Relaxed surfaces of ErCrO3 (Pnma)

Miller indices refer to the conventional cell with roughly a = 5.5 Å, b = 7.5 Å, c = 5.2 Å. A slab's termination, or an adsorbate's site, needn't be the most stable one. Unless it was free, the lattice is the bulk crystal's, which may come from another functional.

A (121) slab with OH added as an adsorbate (12 Cr, 12 Er, 1 H and 37 O atoms, net moment 1 μB), relaxed in r2SCAN+U with the first 20 atoms held:
62
Lattice="7.5742 0 0 -0.4585 10.6467 0 0 0 22.8733" pbc="T T F"
O 6.935 8.946 6.51
O 3.673 1.77 6.599
O 7.419 3.432 6.653
O 3.882 7.051 6.673
O 1.927 5.119 6.976
Er 1.902 2.829 7.336
Er 5.539 2.731 7.437
Cr 3.978 0.131 7.548
O 1.721 10.034 7.54
Cr -0.235 10.408 7.504
O 5.932 0.567 7.607
Cr 0.098 5.107 7.554
Cr 3.709 5.425 7.605
Er 5.709 7.739 7.701
Er 2.093 7.88 7.688
O 5.695 5.251 7.931
O 0.217 6.939 8.425
O 4.095 9.041 8.546
O 3.52 3.667 8.596
O 0.819 1.461 8.653
O 3.143 6.421 9.106
O 0.501 4.268 9.201
O 7.09 9.557 9.206
O 3.764 0.879 9.285
O 5.904 2.596 9.593
Er 5.841 0.199 9.882
Er 1.872 0.064 10.072
Cr 0.227 2.596 10.185
Cr 4.017 2.607 10.206
O 5.668 7.322 10.165
Cr -0.014 7.901 10.19
Cr 3.781 7.926 10.166
O 1.882 8.512 10.202
Er 6.158 5.133 10.29
Er 2.174 5.019 10.491
O 2.123 2.613 10.784
O -0.03 0.912 11.148
O 4.255 4.345 11.092
O 0.455 6.254 11.209
O 4.399 9.445 11.246
O 7.21 3.743 11.705
O 4.509 1.588 11.836
O 3.462 6.819 11.811
O -0.235 8.859 11.959
O 1.882 10.535 12.38
Er 5.427 7.995 12.65
Er 1.871 8.127 12.605
Cr 0.36 0.065 12.794
O 2.068 4.642 12.763
Cr 4.031 5.079 12.821
O 5.83 5.854 12.784
Cr 3.867 10.458 12.753
Er 2.506 2.487 12.942
Cr 0.174 5.367 12.975
Er 6.221 2.445 13.173
O 6.109 0.074 13.396
O 0.682 1.668 13.709
O 3.651 8.807 13.68
O 4.332 3.489 13.805
O 0.601 6.812 13.803
O 7.219 4.193 14.355
H 6.503 4.648 14.817

A (121) slab with O added as an adsorbate (12 Cr, 12 Er and 37 O atoms, net moment 2 μB), relaxed in r2SCAN+U with the first 20 atoms held:
61
Lattice="7.5742 0 0 -0.4585 10.6467 0 0 0 22.8733" pbc="T T F"
O 6.935 8.946 6.51
O 3.673 1.77 6.599
O 7.419 3.432 6.653
O 3.882 7.051 6.673
O 1.927 5.119 6.976
Er 1.902 2.829 7.336
Er 5.539 2.731 7.437
Cr 3.978 0.131 7.548
O 1.721 10.034 7.54
Cr -0.235 10.408 7.504
O 5.932 0.567 7.607
Cr 0.098 5.107 7.554
Cr 3.709 5.425 7.605
Er 5.709 7.739 7.701
Er 2.093 7.88 7.688
O 5.695 5.251 7.931
O 0.217 6.939 8.425
O 4.095 9.041 8.546
O 3.52 3.667 8.596
O 0.819 1.461 8.653
O 3.139 6.422 9.105
O 0.504 4.263 9.199
O 7.091 9.561 9.208
O 3.762 0.88 9.283
O 5.906 2.593 9.594
Er 5.839 0.198 9.881
Er 1.87 0.064 10.071
Cr 0.229 2.593 10.181
Cr 4.018 2.61 10.201
O 5.668 7.323 10.169
Cr -0.011 7.895 10.191
Cr 3.783 7.923 10.164
O 1.885 8.514 10.208
Er 6.178 5.142 10.307
Er 2.165 5.028 10.498
O 2.123 2.609 10.783
O 4.255 4.343 11.095
O -0.034 0.911 11.154
O 0.466 6.264 11.194
O 4.403 9.439 11.244
O 7.212 3.734 11.704
O 4.512 1.572 11.823
O 3.476 6.805 11.812
O -0.24 8.851 11.979
O 1.875 10.544 12.384
Er 5.416 7.977 12.641
Er 1.857 8.095 12.586
Cr 0.353 0.058 12.798
O 2.061 4.636 12.772
Cr 4.043 5.062 12.829
O 5.857 5.827 12.767
Cr 3.858 10.442 12.752
Er 2.501 2.461 12.934
Cr 0.155 5.262 13.089
Er 6.2 2.422 13.16
O 6.098 0.073 13.397
O 0.67 1.665 13.719
O 3.639 8.791 13.667
O 4.328 3.463 13.786
O 0.629 6.741 13.782
O 7.311 4.216 14.232

A (121) slab with O2H added as an adsorbate (12 Cr, 12 Er, 1 H and 38 O atoms, net moment 1 μB), relaxed in r2SCAN+U with the first 20 atoms held:
63
Lattice="7.5742 0 0 -0.4585 10.6467 0 0 0 22.8733" pbc="T T F"
O 6.935 8.946 6.51
O 3.673 1.77 6.599
O 7.419 3.432 6.653
O 3.882 7.051 6.673
O 1.927 5.119 6.976
Er 1.902 2.829 7.336
Er 5.539 2.731 7.437
Cr 3.978 0.131 7.548
O 1.721 10.034 7.54
Cr -0.235 10.408 7.504
O 5.932 0.567 7.607
Cr 0.098 5.107 7.554
Cr 3.709 5.425 7.605
Er 5.709 7.739 7.701
Er 2.093 7.88 7.688
O 5.695 5.251 7.931
O 0.217 6.939 8.425
O 4.095 9.041 8.546
O 3.52 3.667 8.596
O 0.819 1.461 8.653
O 3.141 6.419 9.108
O 0.498 4.27 9.203
O 7.094 9.562 9.205
O 3.762 0.877 9.287
O 5.901 2.589 9.597
Er 5.84 0.193 9.877
Er 1.869 0.063 10.075
O 5.67 7.329 10.147
Cr 0.225 2.598 10.184
Cr 4.012 2.606 10.203
Cr -0.012 7.905 10.185
Cr 3.783 7.926 10.167
O 1.884 8.514 10.198
Er 6.157 5.143 10.303
Er 2.166 5.019 10.496
O 2.12 2.611 10.79
O 4.249 4.338 11.093
O 7.531 0.918 11.155
O 0.461 6.264 11.209
O 4.405 9.442 11.249
O 7.22 3.739 11.704
O 4.493 1.59 11.846
O 3.463 6.818 11.81
O -0.232 8.87 11.948
O 1.883 10.534 12.382
Er 1.865 8.121 12.609
O 5.834 5.865 12.703
Er 5.439 8.009 12.667
Cr 0.369 0.061 12.792
O 2.08 4.648 12.776
Cr 4.032 5.106 12.803
Cr 3.861 10.45 12.756
Er 2.517 2.503 12.949
Cr 0.151 5.393 12.985
Er 6.226 2.409 13.125
O 6.113 0.061 13.387
O 0.688 1.682 13.693
O 3.649 8.807 13.68
O 4.376 3.514 13.824
O 0.61 6.834 13.81
O 7.19 4.197 14.338
H 5.426 4.348 14.976
O 6.271 4.785 15.267

A (121) slab with O2H added as an adsorbate (12 Cr, 12 Er, 1 H and 38 O atoms, net moment 1 μB), relaxed in r2SCAN+U with the first 20 atoms held:
63
Lattice="7.5742 0 0 -0.4585 10.6467 0 0 0 22.8733" pbc="T T F"
O 6.935 8.946 6.51
O 3.673 1.77 6.599
O 7.419 3.432 6.653
O 3.882 7.051 6.673
O 1.927 5.119 6.976
Er 1.902 2.829 7.336
Er 5.539 2.731 7.437
Cr 3.978 0.131 7.548
O 1.721 10.034 7.54
Cr -0.235 10.408 7.504
O 5.932 0.567 7.607
Cr 0.098 5.107 7.554
Cr 3.709 5.425 7.605
Er 5.709 7.739 7.701
Er 2.093 7.88 7.688
O 5.695 5.251 7.931
O 0.217 6.939 8.425
O 4.095 9.041 8.546
O 3.52 3.667 8.596
O 0.819 1.461 8.653
O 3.148 6.426 9.103
O 0.499 4.263 9.202
O 7.088 9.555 9.205
O 3.761 0.879 9.287
O 5.901 2.592 9.596
Er 5.837 0.195 9.879
Er 1.871 0.065 10.077
Cr 0.225 2.591 10.191
Cr 4.012 2.604 10.216
O 5.669 7.317 10.161
Cr -0.016 7.902 10.188
Cr 3.786 7.929 10.165
O 1.882 8.512 10.2
Er 6.163 5.129 10.286
Er 2.186 5.014 10.472
O 2.117 2.613 10.803
O -0.037 0.902 11.139
O 4.262 4.348 11.084
O 0.468 6.256 11.196
O 4.397 9.445 11.25
O 7.2 3.734 11.715
O 4.495 1.592 11.845
O 3.488 6.829 11.814
O -0.248 8.839 11.964
O 1.864 10.521 12.382
Er 1.876 8.131 12.599
O 2.088 4.681 12.726
Er 5.411 7.981 12.658
Cr 0.338 0.052 12.786
Cr 4.055 5.081 12.814
O 5.859 5.83 12.791
Cr 3.849 10.46 12.752
Cr 0.201 5.388 12.948
Er 2.454 2.53 12.99
Er 6.188 2.437 13.181
O 6.086 0.087 13.392
O 0.637 1.646 13.7
O 3.646 8.809 13.686
O 4.319 3.493 13.808
O 0.642 6.814 13.82
O 7.359 4.229 14.371
O 0.949 3.888 15.151
H 1.276 4.773 15.391

A (121) slab with O2H added as an adsorbate (12 Cr, 12 Er, 1 H and 38 O atoms, net moment 1 μB), relaxed in r2SCAN+U with the first 20 atoms held:
63
Lattice="7.5742 0 0 -0.4585 10.6467 0 0 0 22.8733" pbc="T T F"
O 6.935 8.946 6.51
O 3.673 1.77 6.599
O 7.419 3.432 6.653
O 3.882 7.051 6.673
O 1.927 5.119 6.976
Er 1.902 2.829 7.336
Er 5.539 2.731 7.437
Cr 3.978 0.131 7.548
O 1.721 10.034 7.54
Cr -0.235 10.408 7.504
O 5.932 0.567 7.607
Cr 0.098 5.107 7.554
Cr 3.709 5.425 7.605
Er 5.709 7.739 7.701
Er 2.093 7.88 7.688
O 5.695 5.251 7.931
O 0.217 6.939 8.425
O 4.095 9.041 8.546
O 3.52 3.667 8.596
O 0.819 1.461 8.653
O 3.145 6.426 9.105
O 0.499 4.267 9.201
O 7.092 9.562 9.21
O 3.76 0.875 9.283
O 5.901 2.59 9.593
Er 5.836 0.196 9.885
Er 1.867 0.067 10.078
Cr 0.223 2.596 10.182
Cr 4.012 2.605 10.196
O 5.673 7.32 10.169
Cr -0.012 7.905 10.19
Cr 3.786 7.927 10.171
O 1.885 8.518 10.209
Er 6.163 5.133 10.302
Er 2.175 5.023 10.485
O 2.119 2.608 10.777
O 4.254 4.337 11.089
O -0.037 0.92 11.166
O 0.466 6.261 11.206
O 4.41 9.435 11.255
O 7.209 3.73 11.7
O 4.497 1.566 11.811
O 3.478 6.816 11.815
O -0.244 8.871 11.962
O 1.867 10.543 12.4
Er 1.87 8.118 12.607
O 2.075 4.656 12.741
Er 5.433 7.959 12.663
Cr 0.342 0.055 12.805
Cr 4.033 5.067 12.822
O 5.839 5.808 12.777
Cr 3.858 10.443 12.756
Er 2.49 2.495 12.931
Cr 0.189 5.375 12.991
Er 6.162 2.436 13.128
O 6.093 0.095 13.399
O 3.657 8.797 13.679
O 0.652 1.666 13.76
O 4.309 3.448 13.77
O 0.566 6.855 13.794
O 7.278 4.197 14.355
H 0.739 2.799 15.014
O 0.776 3.773 15.206

A (121) slab with OH added as an adsorbate (12 Cr, 12 Er, 1 H and 37 O atoms, net moment 1 μB), relaxed in r2SCAN+U with the first 20 atoms held:
62
Lattice="7.5742 0 0 -0.4585 10.6467 0 0 0 22.8733" pbc="T T F"
O 6.935 8.946 6.51
O 3.673 1.77 6.599
O 7.419 3.432 6.653
O 3.882 7.051 6.673
O 1.927 5.119 6.976
Er 1.902 2.829 7.336
Er 5.539 2.731 7.437
Cr 3.978 0.131 7.548
O 1.721 10.034 7.54
Cr -0.235 10.408 7.504
O 5.932 0.567 7.607
Cr 0.098 5.107 7.554
Cr 3.709 5.425 7.605
Er 5.709 7.739 7.701
Er 2.093 7.88 7.688
O 5.695 5.251 7.931
O 0.217 6.939 8.425
O 4.095 9.041 8.546
O 3.52 3.667 8.596
O 0.819 1.461 8.653
O 3.139 6.422 9.105
O 0.491 4.268 9.201
O 7.1 9.58 9.21
O 3.748 0.87 9.28
O 5.893 2.587 9.594
Er 5.836 0.189 9.88
O 5.661 7.298 10.025
Er 1.851 0.061 10.084
Cr 0.218 2.596 10.186
Cr 4 2.594 10.184
Er 6.121 5.151 10.233
Cr -0.037 7.911 10.171
Cr 3.796 7.884 10.238
O 1.879 8.53 10.242
Er 2.178 5.04 10.493
O 2.115 2.601 10.792
O 4.254 4.325 11.099
O 7.521 0.946 11.196
O 0.403 6.255 11.155
O 4.44 9.414 11.283
O 7.162 3.751 11.71
O 4.5 1.482 11.766
O 3.273 6.731 11.787
O -0.218 8.906 11.91
O 1.991 10.576 12.473
Er 1.811 8.116 12.72
Cr 3.916 10.289 12.729
O 2.034 4.618 12.8
Cr 4.006 5.126 12.8
Cr 0.149 5.377 12.817
Cr 0.392 0.055 12.904
Er 2.503 2.471 12.941
O 5.791 5.901 12.866
Er 6.104 2.364 12.99
O 5.996 0.112 13.406
Er 6.065 8.032 13.361
O 0.603 1.775 13.73
O 4.366 3.455 13.746
O 3.771 8.784 13.695
O 0.419 6.906 13.823
O 0.121 9.442 14.389
H 0.141 9.872 15.248

A (121) slab with OH added as an adsorbate (12 Cr, 12 Er, 1 H and 37 O atoms, net moment 1 μB), relaxed in r2SCAN+U with the first 20 atoms held:
62
Lattice="7.5742 0 0 -0.4585 10.6467 0 0 0 22.8733" pbc="T T F"
O 6.935 8.946 6.51
O 3.673 1.77 6.599
O 7.419 3.432 6.653
O 3.882 7.051 6.673
O 1.927 5.119 6.976
Er 1.902 2.829 7.336
Er 5.539 2.731 7.437
Cr 3.978 0.131 7.548
O 1.721 10.034 7.54
Cr -0.235 10.408 7.504
O 5.932 0.567 7.607
Cr 0.098 5.107 7.554
Cr 3.709 5.425 7.605
Er 5.709 7.739 7.701
Er 2.093 7.88 7.688
O 5.695 5.251 7.931
O 0.217 6.939 8.425
O 4.095 9.041 8.546
O 3.52 3.667 8.596
O 0.819 1.461 8.653
O 3.151 6.422 9.112
O 0.515 4.268 9.197
O 7.09 9.566 9.212
O 3.762 0.876 9.277
O 5.915 2.626 9.591
Er 5.841 0.197 9.901
Er 1.856 0.068 10.093
Cr 0.237 2.587 10.188
Cr 4.025 2.598 10.178
Er 6.168 5.129 10.24
O 5.67 7.301 10.163
Cr -0.007 7.919 10.19
Cr 3.772 7.92 10.202
O 1.885 8.522 10.215
Er 2.21 4.996 10.462
O 2.135 2.596 10.755
O 4.289 4.346 11.073
O 7.502 0.959 11.206
O 0.475 6.253 11.183
O 4.423 9.421 11.262
O 4.541 1.528 11.741
O 7.249 3.761 11.737
O 3.489 6.827 11.897
O -0.244 8.835 11.915
O 1.904 10.637 12.333
O 2.09 4.574 12.701
Er 5.419 8.018 12.701
Cr 3.863 10.449 12.743
Cr 4.06 5.046 12.809
Cr 0.225 5.409 12.829
O 5.931 5.807 12.833
Er 1.809 8.205 12.798
Er 2.494 2.408 12.909
Cr -0.051 10.619 12.922
Er 6.193 2.291 13.02
O 6.081 0.059 13.387
O 0.647 1.738 13.748
O 4.382 3.41 13.725
O 3.663 8.847 13.724
O 0.83 6.519 13.914
O 0.478 9.327 14.3
H 0.67 9.665 15.177

A (121) slab with O added as an adsorbate (12 Cr, 12 Er and 37 O atoms, net moment 0.1 μB), relaxed in r2SCAN+U with the first 20 atoms held:
61
Lattice="7.5742 0 0 -0.4585 10.6467 0 0 0 22.8733" pbc="T T F"
O 6.935 8.946 6.51
O 3.673 1.77 6.599
O 7.419 3.432 6.653
O 3.882 7.051 6.673
O 1.927 5.119 6.976
Er 1.902 2.829 7.336
Er 5.539 2.731 7.437
Cr 3.978 0.131 7.548
O 1.721 10.034 7.54
Cr -0.235 10.408 7.504
O 5.932 0.567 7.607
Cr 0.098 5.107 7.554
Cr 3.709 5.425 7.605
Er 5.709 7.739 7.701
Er 2.093 7.88 7.688
O 5.695 5.251 7.931
O 0.217 6.939 8.425
O 4.095 9.041 8.546
O 3.52 3.667 8.596
O 0.819 1.461 8.653
O 3.146 6.425 9.109
O 0.483 4.265 9.204
O 7.093 9.58 9.192
O 3.744 0.866 9.289
O 5.889 2.579 9.602
Er 5.829 0.164 9.895
O 5.658 7.303 10.021
Er 1.835 0.056 10.097
Cr -0.038 7.919 10.148
Cr 0.212 2.589 10.19
Cr 3.994 2.597 10.174
Er 6.114 5.16 10.233
O 1.881 8.535 10.23
Cr 3.794 7.898 10.252
Er 2.169 5.054 10.491
O 2.112 2.618 10.785
O 4.245 4.331 11.102
O 0.393 6.263 11.141
O 7.514 0.929 11.217
O 4.442 9.411 11.321
O 7.167 3.752 11.721
O 4.478 1.506 11.786
O 3.26 6.759 11.806
O -0.22 8.96 11.81
O 1.983 10.631 12.456
Er 1.766 8.186 12.717
O 2.027 4.631 12.802
Cr 4 5.167 12.791
Cr 0.135 5.406 12.808
O 5.785 5.931 12.833
Cr 3.914 10.32 12.788
Er 2.552 2.497 12.912
Cr 0.434 0.082 13.005
Er 6.076 2.382 12.971
Er 6.077 8.102 13.303
O 6.015 0.137 13.417
O 0.619 1.731 13.699
O 4.372 3.481 13.736
O 3.721 8.854 13.727
O 0.39 6.95 13.791
O 0.157 9.49 14.174

A (121) slab with O2H added as an adsorbate (12 Cr, 12 Er, 1 H and 38 O atoms, net moment 1 μB), relaxed in r2SCAN+U with the first 20 atoms held:
63
Lattice="7.5742 0 0 -0.4585 10.6467 0 0 0 22.8733" pbc="T T F"
O 6.935 8.946 6.51
O 3.673 1.77 6.599
O 7.419 3.432 6.653
O 3.882 7.051 6.673
O 1.927 5.119 6.976
Er 1.902 2.829 7.336
Er 5.539 2.731 7.437
Cr 3.978 0.131 7.548
O 1.721 10.034 7.54
Cr -0.235 10.408 7.504
O 5.932 0.567 7.607
Cr 0.098 5.107 7.554
Cr 3.709 5.425 7.605
Er 5.709 7.739 7.701
Er 2.093 7.88 7.688
O 5.695 5.251 7.931
O 0.217 6.939 8.425
O 4.095 9.041 8.546
O 3.52 3.667 8.596
O 0.819 1.461 8.653
O 3.152 6.424 9.108
O 0.506 4.273 9.206
O 7.09 9.566 9.208
O 3.751 0.872 9.279
O 5.903 2.604 9.593
Er 5.83 0.18 9.898
Er 1.843 0.067 10.1
O 5.671 7.301 10.126
Cr 0.225 2.584 10.184
Cr 4.01 2.599 10.175
Er 6.161 5.142 10.245
Cr -0.02 7.918 10.188
Cr 3.789 7.919 10.201
O 1.885 8.523 10.226
Er 2.215 5.014 10.474
O 2.121 2.6 10.762
O 4.289 4.34 11.083
O 7.505 0.934 11.194
O 0.486 6.274 11.209
O 4.412 9.419 11.274
O 7.201 3.749 11.725
O 4.476 1.529 11.753
O 3.461 6.809 11.863
O -0.26 8.865 11.911
O 1.849 10.601 12.39
O 2.096 4.574 12.726
Er 1.84 8.156 12.675
Cr 3.818 10.439 12.744
Cr 4.07 5.056 12.827
Cr 0.238 5.303 12.817
Er 5.433 8.034 12.807
Er 2.484 2.417 12.912
O 5.89 5.832 12.913
Cr -0.109 10.619 12.944
Er 6.123 2.31 13.006
O 6.052 0.097 13.354
O 0.594 1.724 13.7
O 4.357 3.404 13.743
O 3.597 8.85 13.712
O 0.943 6.631 14.015
O 0.25 9.459 14.362
H 0.291 7.114 14.561
O 6.845 8.545 14.598

A (121) slab with O2H added as an adsorbate (12 Cr, 12 Er, 1 H and 38 O atoms, net moment 1 μB), relaxed in r2SCAN+U with the first 20 atoms held:
63
Lattice="7.5742 0 0 -0.4585 10.6467 0 0 0 22.8733" pbc="T T F"
O 6.935 8.946 6.51
O 3.673 1.77 6.599
O 7.419 3.432 6.653
O 3.882 7.051 6.673
O 1.927 5.119 6.976
Er 1.902 2.829 7.336
Er 5.539 2.731 7.437
Cr 3.978 0.131 7.548
O 1.721 10.034 7.54
Cr -0.235 10.408 7.504
O 5.932 0.567 7.607
Cr 0.098 5.107 7.554
Cr 3.709 5.425 7.605
Er 5.709 7.739 7.701
Er 2.093 7.88 7.688
O 5.695 5.251 7.931
O 0.217 6.939 8.425
O 4.095 9.041 8.546
O 3.52 3.667 8.596
O 0.819 1.461 8.653
O 3.15 6.422 9.11
O 0.518 4.267 9.194
O 7.089 9.56 9.216
O 3.765 0.879 9.273
O 5.915 2.628 9.589
Er 5.84 0.199 9.903
Er 1.863 0.069 10.079
Cr 0.239 2.586 10.187
Cr 4.026 2.596 10.18
Er 6.17 5.117 10.248
O 5.671 7.3 10.181
Cr -0.004 7.914 10.2
Cr 3.771 7.92 10.195
O 1.883 8.518 10.217
Er 2.213 4.993 10.462
O 2.138 2.598 10.761
O 4.285 4.338 11.077
O 7.504 0.955 11.196
O 0.475 6.244 11.179
O 4.421 9.423 11.257
O 4.55 1.525 11.743
O 7.246 3.751 11.73
O 3.481 6.807 11.878
O -0.232 8.818 11.969
O 1.918 10.639 12.294
O 2.075 4.572 12.717
Er 5.411 7.975 12.665
Cr 4.058 5.034 12.813
Cr 0.241 5.408 12.834
O 5.931 5.774 12.827
Er 1.843 8.214 12.777
Cr 3.881 10.442 12.761
Er 2.503 2.385 12.916
Cr -0.029 10.629 12.898
Er 6.191 2.294 13.024
O 6.101 0.063 13.391
O 4.373 3.405 13.728
O 3.698 8.816 13.698
O 0.642 1.752 13.754
O 0.79 6.578 13.887
O 0.641 9.502 14.34
O 1.479 10.297 15.226
H 1.317 0.365 15.445

A (121) slab with O2H added as an adsorbate (12 Cr, 12 Er, 1 H and 38 O atoms, net moment 1 μB), relaxed in r2SCAN+U with the first 20 atoms held:
63
Lattice="7.5742 0 0 -0.4585 10.6467 0 0 0 22.8733" pbc="T T F"
O 6.935 8.946 6.51
O 3.673 1.77 6.599
O 7.419 3.432 6.653
O 3.882 7.051 6.673
O 1.927 5.119 6.976
Er 1.902 2.829 7.336
Er 5.539 2.731 7.437
Cr 3.978 0.131 7.548
O 1.721 10.034 7.54
Cr -0.235 10.408 7.504
O 5.932 0.567 7.607
Cr 0.098 5.107 7.554
Cr 3.709 5.425 7.605
Er 5.709 7.739 7.701
Er 2.093 7.88 7.688
O 5.695 5.251 7.931
O 0.217 6.939 8.425
O 4.095 9.041 8.546
O 3.52 3.667 8.596
O 0.819 1.461 8.653
O 3.155 6.422 9.11
O 0.501 4.267 9.201
O 7.089 9.569 9.202
O 3.744 0.862 9.285
O 5.896 2.59 9.599
Er 5.834 0.182 9.89
Er 1.834 0.064 10.12
Cr 0.221 2.587 10.186
Cr 3.999 2.594 10.168
O 5.681 7.318 10.184
Cr 0.002 7.929 10.177
Cr 3.783 7.924 10.199
O 1.894 8.533 10.2
Er 6.156 5.136 10.27
Er 2.194 5.022 10.48
O 2.116 2.607 10.767
O 4.266 4.319 11.09
O 7.51 0.929 11.206
O 0.463 6.276 11.162
O 4.433 9.422 11.271
O 7.216 3.741 11.711
O 4.451 1.533 11.772
O 3.448 6.801 11.833
O -0.209 8.961 11.893
O 1.865 10.605 12.464
Er 5.533 7.967 12.696
Er 1.854 8.155 12.715
O 2.079 4.615 12.763
Cr 4.033 5.08 12.81
Cr 0.219 5.408 12.841
O 5.841 5.798 12.817
Cr 3.857 10.409 12.768
Er 2.522 2.449 12.899
Cr 0.352 0.046 12.985
Er 6.084 2.375 12.972
O 6.062 0.163 13.372
O 0.597 1.72 13.658
O 3.761 8.773 13.686
O 4.344 3.428 13.756
O 0.592 6.863 13.852
O -0.095 9.654 14.489
O 1.193 9.156 14.885
H 0.934 8.256 15.18

A (121) slab with O2H added as an adsorbate (12 Cr, 12 Er, 1 H and 38 O atoms, net moment 1 μB), relaxed in r2SCAN+U with the first 20 atoms held:
63
Lattice="7.5742 0 0 -0.4585 10.6467 0 0 0 22.8733" pbc="T T F"
O 6.935 8.946 6.51
O 3.673 1.77 6.599
O 7.419 3.432 6.653
O 3.882 7.051 6.673
O 1.927 5.119 6.976
Er 1.902 2.829 7.336
Er 5.539 2.731 7.437
Cr 3.978 0.131 7.548
O 1.721 10.034 7.54
Cr -0.235 10.408 7.504
O 5.932 0.567 7.607
Cr 0.098 5.107 7.554
Cr 3.709 5.425 7.605
Er 5.709 7.739 7.701
Er 2.093 7.88 7.688
O 5.695 5.251 7.931
O 0.217 6.939 8.425
O 4.095 9.041 8.546
O 3.52 3.667 8.596
O 0.819 1.461 8.653
O 3.15 6.421 9.11
O 0.518 4.267 9.195
O 7.088 9.559 9.217
O 3.765 0.879 9.272
O 5.915 2.63 9.588
Er 5.839 0.199 9.903
Er 1.864 0.069 10.079
Cr 0.239 2.587 10.187
Cr 4.025 2.597 10.18
Er 6.169 5.118 10.246
O 5.67 7.299 10.182
Cr -0.004 7.914 10.201
Cr 3.769 7.921 10.196
O 1.882 8.518 10.213
Er 2.212 4.995 10.465
O 2.137 2.598 10.76
O 4.285 4.339 11.077
O 7.504 0.957 11.195
O 0.471 6.244 11.178
O 4.42 9.424 11.257
O 4.55 1.525 11.742
O 7.246 3.751 11.732
O 3.477 6.812 11.879
O -0.232 8.817 11.97
O 1.916 10.639 12.293
O 2.076 4.571 12.717
Er 5.408 7.978 12.666
Cr 4.057 5.033 12.815
Cr 0.236 5.409 12.834
O 5.927 5.778 12.828
Er 1.841 8.216 12.788
Cr 3.878 10.444 12.76
Er 2.503 2.388 12.914
Cr -0.033 10.628 12.897
Er 6.19 2.293 13.024
O 6.099 0.061 13.387
O 4.374 3.404 13.727
O 3.697 8.818 13.701
O 0.643 1.748 13.757
O 0.794 6.574 13.89
O 0.634 9.51 14.347
O 1.465 10.322 15.224
H 1.33 0.435 15.356

A (121) slab (12 Cr, 12 Er and 36 O atoms), relaxed in r2SCAN+U with the first 20 atoms held:
60
Lattice="7.5742 0 0 -0.4585 10.6467 0 0 0 22.8733" pbc="T T F"
O 6.935 8.946 6.51
O 3.673 1.77 6.599
O 7.419 3.432 6.653
O 3.882 7.051 6.673
O 1.927 5.119 6.976
Er 1.902 2.829 7.336
Er 5.539 2.731 7.437
Cr 3.978 0.131 7.548
O 1.721 10.034 7.54
Cr -0.235 10.408 7.504
O 5.932 0.567 7.607
Cr 0.098 5.107 7.554
Cr 3.709 5.425 7.605
Er 5.709 7.739 7.701
Er 2.093 7.88 7.688
O 5.695 5.251 7.931
O 0.217 6.939 8.425
O 4.095 9.041 8.546
O 3.52 3.667 8.596
O 0.819 1.461 8.653
O 3.149 6.419 9.107
O 0.506 4.266 9.202
O 7.088 9.567 9.207
O 3.752 0.872 9.278
O 5.902 2.594 9.592
Er 5.823 0.181 9.885
Er 1.86 0.064 10.086
Cr 0.224 2.596 10.185
Cr 4.011 2.596 10.185
O 5.676 7.315 10.181
Cr -0.005 7.92 10.185
Cr 3.781 7.92 10.184
O 1.887 8.525 10.189
Er 6.163 5.13 10.284
Er 2.2 5.011 10.484
O 2.12 2.598 10.778
O 4.271 4.321 11.091
O 7.516 0.927 11.169
O 0.476 6.272 11.163
O 4.413 9.421 11.262
O 7.203 3.732 11.718
O 4.502 1.525 11.773
O 3.468 6.797 11.821
O -0.228 8.9 11.947
O 1.868 10.588 12.438
Er 5.467 7.96 12.679
Er 1.854 8.099 12.668
Cr 0.35 0.085 12.816
O 2.091 4.625 12.762
Cr 4.045 5.061 12.822
O 5.843 5.806 12.83
Cr 3.854 10.415 12.764
Er 2.483 2.461 12.933
Cr 0.225 5.431 12.866
Er 6.12 2.363 13.033
O 6.095 0.073 13.394
O 0.604 1.76 13.718
O 3.68 8.788 13.696
O 4.35 3.422 13.77
O 0.634 6.89 13.861

A (121) slab with OH added as an adsorbate (12 Cr, 12 Er, 1 H and 37 O atoms, net moment 1 μB), relaxed in r2SCAN with the first 35 atoms held:
62
Lattice="7.566 0 0 -0.4643 10.6323 0 0 0 22.8625" pbc="T T F"
O 6.935 8.933 6.509
O 3.673 1.759 6.599
O -0.149 3.429 6.647
O 3.885 7.03 6.67
O 1.931 5.117 6.98
Er 1.903 2.819 7.339
Er 5.537 2.726 7.432
Cr 3.979 0.13 7.548
O 1.721 10.019 7.537
Cr -0.233 10.385 7.506
O 5.934 0.56 7.602
Cr 0.106 5.093 7.553
Cr 3.71 5.414 7.604
Er 5.709 7.722 7.703
Er 2.098 7.863 7.692
O 5.695 5.239 7.925
O 0.221 6.922 8.427
O 4.093 9.023 8.546
O 3.52 3.658 8.601
O 0.82 1.452 8.653
O 3.16 6.402 9.107
O 0.515 4.25 9.194
O 7.084 9.546 9.205
O 3.754 0.868 9.273
O 5.904 2.589 9.588
Er 5.824 0.179 9.879
Er 1.865 0.058 10.086
Cr 0.232 2.587 10.181
Cr 4.015 2.587 10.181
O 5.675 7.302 10.18
Cr 0 7.903 10.181
Cr 3.783 7.903 10.181
O 1.891 8.503 10.183
Er 6.165 5.115 10.276
Er 2.206 4.994 10.484
O 2.132 2.583 10.804
O 7.523 0.907 11.139
O 4.268 4.345 11.067
O 0.5 6.259 11.171
O 4.353 9.409 11.25
O 4.546 1.545 11.758
O 7.174 3.728 11.763
O 3.472 6.819 11.81
O -0.202 8.832 11.956
O 1.863 10.533 12.33
Er 1.908 8.163 12.591
Er 5.399 8.073 12.658
Cr 0.375 0.067 12.771
O 2.042 4.624 12.76
Cr 4.085 5.116 12.781
Cr 0.254 5.449 12.841
O 5.925 5.851 12.768
Cr 3.815 10.49 12.833
Er 2.558 2.398 13.037
Er 6.074 2.284 13.148
O 5.697 10.538 13.328
O 0.606 1.722 13.7
O 4.429 3.614 13.741
O 3.617 8.795 13.729
O 0.722 6.738 13.832
O 3.907 1.084 14.321
H 3.827 0.581 15.135
